Relaxed structures from a DFT study of gaseous GeMe2(OMe); name: methoxodimethylgermanium

They can include metastable forms and fragments. An ion may have rearranged or come apart. Learned potentials proposed many of the starting structures.

The neutral form of GeMe2(OMe) (3 C, 1 Ge, 9 H and 1 O atoms, doublet), relaxed in ωB97X-D3(BJ):
14
pbc="F F F"
Ge -0.579 -0.098 -0.602
C -1.179 0.497 1.175
H -0.39 1.122 1.624
H -2.095 1.097 1.074
H -1.387 -0.352 1.841
C -0.252 1.414 -1.797
H -1.187 1.954 -2.004
H 0.462 2.099 -1.313
H 0.179 1.065 -2.745
C 1.284 -1.79 0.584
O 1.053 -0.824 -0.419
H 2.346 -2.083 0.549
H 0.674 -2.701 0.434
H 1.071 -1.399 1.597

The cation of GeMe2(OMe) (3 C, 1 Ge, 9 H and 1 O atoms, charge +1, singlet), relaxed in ωB97X-D3(BJ):
14
pbc="F F F"
Ge -0.266 -0.158 0.426
C 0.196 -1.738 -0.54
H -0.232 -1.684 -1.554
H -0.189 -2.625 -0.02
H 1.293 -1.803 -0.627
C -1.231 0.031 2.051
H -1.284 1.093 2.325
H -2.245 -0.38 1.918
H -0.727 -0.547 2.843
C 0.974 1.563 -1.427
O 0.23 1.344 -0.209
H 0.363 2.194 -2.086
H 1.899 2.093 -1.164
H 1.219 0.618 -1.936

The anion of GeMe2(OMe) (3 C, 1 Ge, 9 H and 1 O atoms, charge -1, singlet), relaxed in ωB97X-D3(BJ):
14
pbc="F F F"
Ge -0.732 -0.35 -0.66
C -1.18 0.607 1.085
H -0.377 1.319 1.355
H -2.126 1.169 0.968
H -1.315 -0.104 1.919
C -0.288 1.334 -1.689
H -1.203 1.938 -1.837
H 0.45 1.94 -1.133
H 0.129 1.098 -2.683
C 1.327 -1.811 0.55
O 1.096 -0.7 -0.246
H 2.413 -2.045 0.581
H 0.805 -2.726 0.183
H 1 -1.668 1.607
